Relaxed structures: Pna21 ZnCl2(010) on Cmcm InI(001)

4 cells of ZnCl2(010) on 5 of InI(001), with [100] along [010]; the film is strained by +0.1% and −0.8% in the plane and +1.0% along its normal. The learned potential PET-MAD placed the film on the substrate, for up to three pairs of terminations. DFT then relaxed up to 6 Å on each side of the interface, with the rest of the substrate held and the rest of the film rigid, and the same atoms of each slab alone.

The interface (80 Cl, 50 I, 50 In and 40 Zn atoms), relaxed in r2SCAN+rVV10:
220
Lattice="0 12.6285 0 -12.1298 6.3142 0 0 0 56" pbc="T T F"
I -2.431 1.629 7.236
I -9.709 7.943 7.236
I -4.857 7.943 7.236
I -0.005 7.943 7.236
I -7.283 14.257 7.236
In -7.287 4.804 7.341
In -2.435 4.804 7.341
In -9.713 11.119 7.341
In -4.861 11.119 7.341
In -0.009 11.119 7.341
In -12.116 7.491 9.488
In -7.264 7.491 9.488
In -2.412 7.491 9.488
In -9.69 13.805 9.488
In -4.838 13.805 9.488
I -4.856 4.383 9.583
I -0.004 4.383 9.583
I -7.282 10.697 9.583
I -2.43 10.697 9.583
I -9.708 17.012 9.583
I -2.426 1.847 11.977
In -7.278 5.055 11.977
In -2.426 5.055 11.977
I -9.704 8.162 11.977
I -4.852 8.162 11.977
I 0 8.162 11.977
In -9.704 11.369 11.977
In -4.852 11.369 11.977
In 0 11.369 11.977
I -7.278 14.476 11.977
In 0 1.259 14.333
I -4.852 4.467 14.333
I 0 4.467 14.333
In -7.278 7.573 14.333
In -2.426 7.573 14.333
I -7.278 10.781 14.333
I -2.426 10.781 14.333
In -9.704 13.888 14.333
In -4.852 13.888 14.333
I -9.704 17.095 14.333
I -2.426 1.847 16.688
In -7.278 5.055 16.688
In -2.426 5.055 16.688
I -9.704 8.162 16.688
I -4.852 8.162 16.688
I 0 8.162 16.688
In -9.704 11.369 16.688
In -4.852 11.369 16.688
In 0 11.369 16.688
I -7.278 14.476 16.688
In 0 1.259 19.044
I -4.852 4.467 19.044
I 0 4.467 19.044
In -7.278 7.573 19.044
In -2.426 7.573 19.044
I -7.278 10.781 19.044
I -2.426 10.781 19.044
In -9.704 13.888 19.044
In -4.852 13.888 19.044
I -9.704 17.095 19.044
I -2.426 1.847 21.399
In -7.278 5.055 21.399
In -2.426 5.055 21.399
I -9.704 8.162 21.399
I -4.852 8.162 21.399
I 0 8.162 21.399
In -9.704 11.369 21.399
In -4.852 11.369 21.399
In 0 11.369 21.399
I -7.278 14.476 21.399
In 0 1.259 23.755
I -4.852 4.467 23.755
I 0 4.467 23.755
In -7.278 7.573 23.755
In -2.426 7.573 23.755
I -7.278 10.781 23.755
I -2.426 10.781 23.755
In -9.704 13.888 23.755
In -4.852 13.888 23.755
I -9.704 17.095 23.755
In -7.245 5.016 25.948
In -9.733 11.395 26
In -2.313 5.108 26.127
I -4.843 8.158 26.071
I -0.179 8.247 26.12
In -4.945 11.274 26.052
I -7.263 14.512 26.104
I -9.558 8.093 26.213
In -0.153 11.374 26.172
I -2.511 1.809 26.267
I -11.968 10.724 28.021
In -9.784 13.905 28.437
In -7.265 7.554 28.664
I -7.705 11.235 28.74
I -2.86 11.081 28.826
In -4.653 14.023 28.841
I -9.38 17.323 28.863
In -12.01 7.65 28.951
I -3.613 5.253 29.201
In -0.86 7.235 29.902
Cl -9.364 8.265 30.701
Cl -2.605 1.738 30.793
Zn -8.292 10.195 31.093
Zn -2.56 3.944 31.171
Cl -9.197 14.208 31.23
Zn -8.638 16.353 31.192
Cl -6.317 3.866 31.307
Zn -2.464 10.243 31.255
Cl -0.116 10.357 31.316
Cl -0.234 4.225 31.412
Cl -2.993 8.094 31.47
Cl -6.026 9.96 31.593
Cl -9.21 4.931 33.04
Cl -9.124 11.164 32.99
Cl -3.075 11.412 33.098
Cl -0.036 0.866 33.223
Cl -3.258 4.71 33.188
Zn -5.528 4.871 33.192
Cl -6.12 13.377 33.227
Zn -11.468 17.647 33.213
Cl -6.21 7.024 33.265
Cl -0.033 7.142 33.302
Zn -11.367 11.324 33.295
Zn -5.334 11.252 33.318
Cl -3.1 1.741 35.131
Cl -6.21 3.892 35.119
Cl -9.149 8.045 35.115
Cl -3.093 8.013 35.104
Zn -11.419 8.141 35.144
Zn -5.368 8.073 35.098
Cl -0.06 10.323 35.111
Cl -9.154 14.357 35.116
Zn -5.376 14.418 35.114
Cl -6.053 10.239 35.205
Cl -12.123 10.299 35.156
Zn -11.416 14.515 35.18
Cl -0.058 0.811 37.016
Cl -9.145 4.907 37.038
Cl -3.081 4.907 37.038
Zn -8.401 7.048 37.011
Zn -2.336 7.048 37.011
Cl -6.123 7.125 37.016
Cl -0.058 7.125 37.016
Cl -9.145 11.222 37.038
Cl -3.081 11.221 37.038
Zn -8.401 13.362 37.011
Cl -6.123 13.439 37.016
Zn -2.336 13.362 37.011
Cl -3.08 1.75 38.9
Zn -2.335 3.889 38.925
Cl -6.123 3.967 38.92
Cl -0.058 3.967 38.92
Cl -9.145 8.064 38.9
Cl -3.08 8.064 38.9
Zn -8.4 10.203 38.925
Zn -2.335 10.203 38.925
Cl -6.123 10.281 38.92
Cl -0.058 10.281 38.92
Cl -9.145 14.378 38.9
Zn -8.4 16.517 38.925
Cl -0.043 0.78 40.837
Cl -9.152 4.88 40.821
Cl -3.087 4.88 40.821
Zn -5.365 4.955 40.813
Cl -6.108 7.094 40.837
Cl -0.043 7.094 40.837
Cl -9.152 11.194 40.821
Cl -3.087 11.194 40.821
Zn -11.43 11.269 40.813
Zn -5.365 11.269 40.813
Cl -6.108 13.408 40.837
Zn -11.43 17.584 40.813
Cl -3.089 1.722 42.718
Cl -6.11 3.937 42.7
Cl -0.045 3.937 42.7
Cl -9.154 8.036 42.718
Cl -3.089 8.036 42.718
Zn -11.432 8.113 42.724
Zn -5.367 8.113 42.724
Cl -6.11 10.251 42.7
Cl -0.045 10.251 42.7
Zn -11.432 14.427 42.724
Cl -9.154 14.351 42.718
Zn -5.367 14.427 42.724
Cl -0.065 0.809 44.621
Zn -8.408 7.048 44.615
Zn -2.343 7.048 44.615
Cl -6.13 7.123 44.621
Cl -0.065 7.123 44.621
Zn -8.408 13.362 44.615
Cl -6.13 13.438 44.621
Zn -2.343 13.362 44.615
Cl -9.172 4.914 44.688
Cl -3.107 4.914 44.688
Cl -9.172 11.229 44.688
Cl -3.107 11.229 44.688
Cl -3.118 1.757 46.486
Cl -9.183 8.071 46.486
Cl -3.118 8.071 46.486
Cl -9.183 14.385 46.486
Zn -2.345 3.891 46.588
Cl -6.141 3.97 46.577
Cl -0.076 3.969 46.577
Zn -8.41 10.206 46.588
Zn -2.345 10.206 46.588
Cl -6.141 10.284 46.577
Cl -0.076 10.284 46.577
Zn -8.41 16.52 46.588
Zn -5.284 5.558 47.935
Zn -11.349 11.872 47.935
Zn -5.284 11.872 47.935
Zn -11.349 18.186 47.935
Cl -9.273 4.864 48.454
Cl -3.208 4.864 48.454
Cl -9.273 11.178 48.454
Cl -3.208 11.178 48.454
Cl -0.22 0.919 48.708
Cl -6.285 7.233 48.708
Cl -0.22 7.233 48.708
Cl -6.285 13.548 48.708

The strained slab of Pna21 ZnCl2(010) alone (80 Cl and 40 Zn atoms), relaxed in r2SCAN+rVV10:
120
Lattice="0 12.6285 0 -12.1298 6.3142 0 0 0 30.72" pbc="T T F"
Cl -9.335 7.962 6.549
Cl -3.27 7.962 6.551
Cl -9.335 14.276 6.551
Cl -3.269 14.277 6.55
Cl -6.261 3.988 6.794
Cl -0.196 3.989 6.793
Cl -6.261 10.303 6.793
Cl -0.197 10.302 6.794
Zn -2.271 3.329 7.325
Zn -8.337 9.643 7.324
Zn -2.272 9.643 7.325
Zn -8.337 15.957 7.326
Zn -5.405 4.971 8.644
Zn -11.47 11.286 8.644
Zn -5.405 11.285 8.644
Zn -11.47 17.599 8.644
Cl -0.117 0.79 8.742
Cl -9.2 4.913 8.668
Cl -3.135 4.914 8.667
Cl -6.182 7.105 8.742
Cl -0.117 7.105 8.742
Cl -9.2 11.228 8.667
Cl -3.135 11.227 8.668
Cl -6.182 13.419 8.742
Cl -6.162 3.948 10.544
Cl -0.096 3.948 10.544
Cl -6.162 10.262 10.544
Cl -0.097 10.262 10.544
Cl -3.119 1.743 10.604
Zn -11.46 8.128 10.603
Cl -9.184 8.058 10.604
Zn -5.395 8.128 10.603
Cl -3.119 8.057 10.604
Zn -11.461 14.442 10.602
Cl -9.184 14.372 10.604
Zn -5.396 14.442 10.603
Cl -0.078 0.831 12.506
Cl -9.165 4.928 12.527
Cl -3.1 4.928 12.527
Zn -8.42 7.068 12.501
Cl -6.143 7.146 12.506
Zn -2.356 7.068 12.501
Cl -0.078 7.146 12.506
Cl -9.165 11.242 12.527
Cl -3.1 11.242 12.527
Zn -8.42 13.382 12.501
Zn -2.356 13.382 12.501
Cl -6.143 13.46 12.506
Cl -3.1 1.77 14.39
Zn -2.355 3.909 14.415
Cl -6.143 3.988 14.409
Cl -0.078 3.988 14.409
Cl -9.165 8.085 14.39
Cl -3.1 8.085 14.39
Zn -8.42 10.224 14.415
Zn -2.355 10.224 14.415
Cl -6.143 10.302 14.409
Cl -0.078 10.302 14.409
Cl -9.165 14.399 14.39
Zn -8.42 16.538 14.415
Cl -0.063 0.8 16.326
Cl -9.172 4.9 16.311
Cl -3.107 4.9 16.311
Zn -5.385 4.976 16.303
Cl -6.128 7.114 16.326
Cl -0.063 7.114 16.326
Cl -9.172 11.214 16.311
Cl -3.107 11.214 16.311
Zn -11.45 11.29 16.303
Zn -5.385 11.29 16.303
Cl -6.128 13.429 16.326
Zn -11.45 17.604 16.303
Cl -3.108 1.743 18.208
Cl -6.13 3.957 18.19
Cl -0.065 3.957 18.19
Zn -11.451 8.133 18.214
Cl -9.173 8.057 18.208
Zn -5.386 8.133 18.214
Cl -3.108 8.057 18.208
Cl -6.13 10.272 18.19
Cl -0.065 10.272 18.19
Zn -11.451 14.447 18.214
Cl -9.173 14.371 18.208
Zn -5.386 14.447 18.214
Cl -0.085 0.83 20.111
Zn -8.428 7.068 20.105
Cl -6.15 7.144 20.111
Zn -2.363 7.068 20.105
Cl -0.085 7.144 20.111
Zn -8.428 13.382 20.105
Zn -2.363 13.382 20.105
Cl -6.15 13.458 20.111
Cl -9.191 4.935 20.178
Cl -3.126 4.935 20.178
Cl -9.191 11.249 20.178
Cl -3.126 11.249 20.178
Cl -3.138 1.777 21.976
Cl -9.202 8.091 21.976
Cl -3.138 8.091 21.976
Cl -9.202 14.406 21.976
Zn -2.365 3.912 22.078
Cl -6.16 3.99 22.066
Cl -0.095 3.99 22.066
Zn -8.43 10.226 22.078
Zn -2.365 10.226 22.078
Cl -6.16 10.304 22.066
Cl -0.095 10.304 22.066
Zn -8.43 16.54 22.078
Zn -5.304 5.578 23.425
Zn -11.369 11.893 23.425
Zn -5.304 11.893 23.425
Zn -11.369 18.207 23.425
Cl -9.293 4.884 23.944
Cl -3.228 4.884 23.944
Cl -9.293 11.198 23.944
Cl -3.228 11.198 23.944
Cl -0.24 0.94 24.197
Cl -6.305 7.254 24.197
Cl -0.24 7.254 24.197
Cl -6.305 13.568 24.197

The interface (80 Cl, 50 I, 50 In and 40 Zn atoms), relaxed in r2SCAN+rVV10:
220
Lattice="0 12.6285 0 -12.1298 6.3142 0 0 0 56" pbc="T T F"
I -2.431 1.629 7.136
I -9.709 7.943 7.136
I -4.857 7.943 7.136
I -0.005 7.943 7.136
I -7.283 14.257 7.136
In -7.287 4.804 7.24
In -2.435 4.804 7.24
In -9.713 11.119 7.24
In -4.861 11.119 7.24
In -0.009 11.119 7.24
In -12.116 7.491 9.387
In -7.264 7.491 9.387
In -2.412 7.491 9.387
In -9.69 13.805 9.387
In -4.838 13.805 9.387
I -4.856 4.383 9.482
I -0.004 4.383 9.482
I -7.282 10.697 9.482
I -2.43 10.697 9.482
I -9.708 17.012 9.482
I -2.426 1.847 11.877
In -7.278 5.055 11.877
In -2.426 5.055 11.877
I -9.704 8.162 11.877
I -4.852 8.162 11.877
I 0 8.162 11.877
In -9.704 11.369 11.877
In -4.852 11.369 11.877
In 0 11.369 11.877
I -7.278 14.476 11.877
In 0 1.259 14.232
I -4.852 4.467 14.232
I 0 4.467 14.232
In -7.278 7.573 14.232
In -2.426 7.573 14.232
I -7.278 10.781 14.232
I -2.426 10.781 14.232
In -9.704 13.888 14.232
In -4.852 13.888 14.232
I -9.704 17.095 14.232
I -2.426 1.847 16.588
In -7.278 5.055 16.588
In -2.426 5.055 16.588
I -9.704 8.162 16.588
I -4.852 8.162 16.588
I 0 8.162 16.588
In -9.704 11.369 16.588
In -4.852 11.369 16.588
In 0 11.369 16.588
I -7.278 14.476 16.588
In 0 1.259 18.943
I -4.852 4.467 18.943
I 0 4.467 18.943
In -7.278 7.573 18.943
In -2.426 7.573 18.943
I -7.278 10.781 18.943
I -2.426 10.781 18.943
In -9.704 13.888 18.943
In -4.852 13.888 18.943
I -9.704 17.095 18.943
I -2.426 1.847 21.299
In -7.278 5.055 21.299
In -2.426 5.055 21.299
I -9.704 8.162 21.299
I -4.852 8.162 21.299
I 0 8.162 21.299
In -9.704 11.369 21.299
In -4.852 11.369 21.299
In 0 11.369 21.299
I -7.278 14.476 21.299
In 0 1.259 23.654
I -4.852 4.467 23.654
I 0 4.467 23.654
In -7.278 7.573 23.654
In -2.426 7.573 23.654
I -7.278 10.781 23.654
I -2.426 10.781 23.654
In -9.704 13.888 23.654
In -4.852 13.888 23.654
I -9.704 17.095 23.654
In -7.396 5.086 25.932
In -5.027 11.137 25.907
In -0.08 11.286 25.92
I -2.365 1.914 25.984
In -2.397 5.155 25.953
I -9.744 8.067 26.032
I -4.823 8.068 26.005
I -12.121 14.46 25.982
I -7.345 14.564 25.98
In -9.588 11.34 26.103
In -4.747 13.629 27.801
I -7.173 10.75 28.117
I -4.665 4.463 28.654
In -7.165 7.207 28.697
I -2.957 10.69 28.707
I -10.228 16.997 28.824
In -0.368 0.537 28.981
I -11.198 10.854 28.973
In -1.093 7.309 29.411
In -7.362 13.824 29.77
Zn -3.926 5.293 31.002
Cl -10.223 7.618 31.048
Cl -4.482 7.569 30.981
Zn -9.532 5.363 31.117
Zn -10.01 11.593 31.128
Zn -3.136 11.688 31.103
Cl -4.242 13.775 31.126
Cl -7.331 5.47 31.153
Cl -10.595 13.894 31.199
Cl -1.717 5.324 31.307
Cl -7.806 11.697 31.477
Cl -0.986 12.033 31.517
Cl -4.423 10.704 32.701
Cl -4.688 4.309 32.92
Zn -3.763 8.55 32.913
Cl -1.472 8.556 33.006
Cl -10.428 17.077 33.004
Zn -3.718 2.286 33.066
Zn -9.784 8.617 33.079
Cl -7.509 8.617 33.101
Cl -10.761 10.647 33.063
Zn -9.811 14.92 33.099
Cl -7.529 14.867 33.065
Cl -1.466 2.378 33.157
Cl -4.488 7.588 34.825
Zn -0.712 1.181 34.92
Cl -10.562 7.507 34.889
Zn -6.766 7.506 34.925
Zn -0.757 7.51 34.902
Zn -6.768 13.8 34.936
Cl -4.498 13.835 34.9
Cl -10.601 13.882 34.933
Cl -7.524 5.378 34.965
Cl -1.527 5.392 34.993
Cl -7.551 11.684 34.976
Cl -1.488 11.685 34.974
Cl -1.457 2.205 36.814
Zn -6.777 4.344 36.84
Zn -0.712 4.344 36.84
Cl -4.5 4.422 36.834
Cl -7.522 8.519 36.814
Cl -1.457 8.519 36.814
Cl -10.565 10.737 36.834
Zn -6.777 10.658 36.84
Cl -4.5 10.737 36.834
Zn -0.712 10.658 36.84
Cl -7.522 14.833 36.814
Cl -10.565 17.051 36.834
Cl -7.529 5.335 38.735
Cl -1.464 5.335 38.735
Zn -9.807 5.41 38.727
Zn -3.742 5.41 38.727
Cl -7.529 11.649 38.735
Cl -1.464 11.649 38.735
Zn -9.807 11.725 38.727
Zn -3.742 11.725 38.727
Cl -10.55 7.549 38.751
Cl -4.485 7.549 38.751
Cl -10.55 13.864 38.751
Cl -4.485 13.864 38.751
Cl -1.466 2.177 40.633
Zn -3.744 2.253 40.639
Cl -4.487 4.392 40.615
Cl -7.53 8.492 40.633
Cl -1.466 8.492 40.633
Zn -9.809 8.568 40.639
Zn -3.744 8.568 40.639
Cl -10.552 10.706 40.615
Cl -4.487 10.706 40.615
Cl -7.53 14.806 40.633
Zn -9.809 14.882 40.639
Cl -10.552 17.021 40.615
Zn -0.713 1.188 42.528
Zn -6.778 7.503 42.528
Zn -0.713 7.503 42.528
Cl -10.565 7.58 42.534
Cl -4.5 7.58 42.534
Zn -6.778 13.817 42.528
Cl -10.565 13.895 42.534
Cl -4.5 13.895 42.534
Cl -7.522 5.362 42.555
Cl -1.457 5.362 42.555
Cl -7.522 11.677 42.555
Cl -1.457 11.677 42.555
Cl -1.464 2.207 44.412
Zn -6.774 4.351 44.448
Zn -0.709 4.351 44.448
Cl -7.529 8.522 44.412
Cl -1.464 8.522 44.412
Zn -6.774 10.665 44.448
Zn -0.709 10.665 44.448
Cl -7.529 14.836 44.412
Cl -4.501 4.471 44.479
Cl -10.566 10.785 44.479
Cl -4.501 10.785 44.479
Cl -10.566 17.099 44.479
Cl -7.541 5.279 46.371
Cl -1.476 5.279 46.371
Zn -9.817 5.505 46.373
Zn -3.752 5.505 46.373
Cl -10.6 7.609 46.439
Cl -4.535 7.609 46.439
Cl -7.541 11.593 46.371
Cl -1.476 11.593 46.371
Zn -9.817 11.819 46.373
Zn -3.752 11.819 46.373
Cl -10.6 13.923 46.439
Cl -4.535 13.923 46.439
Zn -3.286 2.461 47.928
Zn -9.351 8.775 47.928
Zn -3.286 8.775 47.928
Zn -9.351 15.09 47.928
Cl -4.419 4.365 48.239
Cl -10.484 10.68 48.239
Cl -4.419 10.68 48.239
Cl -10.484 16.994 48.239
Cl -1.508 1.74 48.789
Cl -7.572 8.054 48.789
Cl -1.508 8.054 48.789
Cl -7.572 14.368 48.789

The strained slab of Pna21 ZnCl2(010) alone (80 Cl and 40 Zn atoms), relaxed in r2SCAN+rVV10:
120
Lattice="0 12.6285 0 -12.1298 6.3142 0 0 0 32" pbc="T T F"
Cl -7.616 4.876 6.896
Cl -1.551 4.878 6.897
Cl -7.616 11.191 6.895
Cl -1.551 11.191 6.896
Cl -10.521 7.514 7.452
Cl -4.455 7.514 7.452
Cl -10.52 13.828 7.452
Cl -4.455 13.828 7.452
Zn -9.39 5.609 7.756
Zn -3.325 5.609 7.756
Zn -9.39 11.923 7.757
Zn -3.325 11.923 7.756
Cl -1.507 2.111 9.317
Zn -3.784 2.339 9.314
Cl -4.57 4.442 9.251
Cl -7.572 8.425 9.317
Cl -1.508 8.425 9.317
Zn -9.849 8.653 9.314
Zn -3.784 8.653 9.314
Cl -10.635 10.756 9.252
Cl -4.571 10.757 9.251
Cl -7.572 14.74 9.317
Zn -9.849 14.967 9.314
Cl -10.635 17.071 9.252
Zn -0.742 1.181 11.235
Zn -6.807 7.495 11.235
Zn -0.742 7.495 11.235
Cl -10.6 7.62 11.208
Cl -4.535 7.62 11.207
Zn -6.807 13.81 11.235
Cl -10.6 13.935 11.208
Cl -4.535 13.935 11.207
Cl -7.566 5.353 11.274
Cl -1.501 5.353 11.274
Cl -7.566 11.667 11.274
Cl -1.501 11.667 11.274
Cl -1.487 2.193 13.13
Cl -4.53 4.41 13.15
Cl -7.552 8.507 13.13
Cl -1.487 8.507 13.13
Cl -10.595 10.724 13.15
Cl -4.53 10.724 13.15
Cl -7.552 14.821 13.13
Cl -10.595 17.039 13.15
Zn -6.808 4.332 13.155
Zn -0.743 4.332 13.155
Zn -6.808 10.646 13.155
Zn -0.743 10.646 13.155
Zn -9.837 5.398 15.043
Zn -3.772 5.398 15.043
Zn -9.837 11.712 15.043
Zn -3.772 11.712 15.043
Cl -7.56 5.323 15.051
Cl -1.495 5.323 15.051
Cl -10.58 7.537 15.067
Cl -4.515 7.537 15.067
Cl -7.56 11.637 15.051
Cl -1.495 11.637 15.051
Cl -10.58 13.851 15.067
Cl -4.515 13.851 15.067
Cl -1.496 2.165 16.948
Cl -4.517 4.38 16.93
Cl -7.561 8.479 16.948
Cl -1.496 8.479 16.948
Cl -10.582 10.694 16.93
Cl -4.517 10.694 16.93
Cl -7.561 14.794 16.948
Cl -10.582 17.008 16.93
Zn -3.774 2.241 16.954
Zn -9.839 8.556 16.954
Zn -3.774 8.556 16.954
Zn -9.839 14.87 16.954
Zn -0.743 1.176 18.844
Zn -6.808 7.49 18.844
Zn -0.743 7.49 18.844
Cl -10.595 7.568 18.849
Cl -4.53 7.568 18.849
Zn -6.808 13.805 18.844
Cl -10.595 13.882 18.849
Cl -4.53 13.882 18.849
Cl -7.553 5.35 18.871
Cl -1.488 5.35 18.871
Cl -7.553 11.665 18.871
Cl -1.488 11.665 18.871
Cl -1.495 2.195 20.728
Cl -7.56 8.509 20.728
Cl -1.495 8.509 20.728
Cl -7.56 14.824 20.728
Zn -6.804 4.338 20.763
Zn -0.74 4.338 20.763
Cl -4.531 4.459 20.794
Zn -6.804 10.653 20.763
Zn -0.74 10.653 20.763
Cl -10.596 10.773 20.794
Cl -4.531 10.773 20.794
Cl -10.596 17.087 20.794
Cl -7.572 5.267 22.687
Cl -1.507 5.267 22.687
Zn -9.848 5.493 22.688
Zn -3.783 5.493 22.688
Cl -7.572 11.581 22.687
Cl -1.507 11.581 22.687
Zn -9.848 11.807 22.688
Zn -3.783 11.807 22.688
Cl -10.631 7.596 22.754
Cl -4.566 7.596 22.754
Cl -10.631 13.911 22.754
Cl -4.566 13.911 22.754
Zn -3.317 2.449 24.244
Zn -9.382 8.763 24.244
Zn -3.317 8.763 24.244
Zn -9.382 15.077 24.244
Cl -4.449 4.353 24.554
Cl -10.514 10.668 24.554
Cl -4.449 10.668 24.554
Cl -10.514 16.982 24.554
Cl -1.538 1.727 25.105
Cl -7.603 8.042 25.105
Cl -1.538 8.042 25.105
Cl -7.603 14.356 25.105
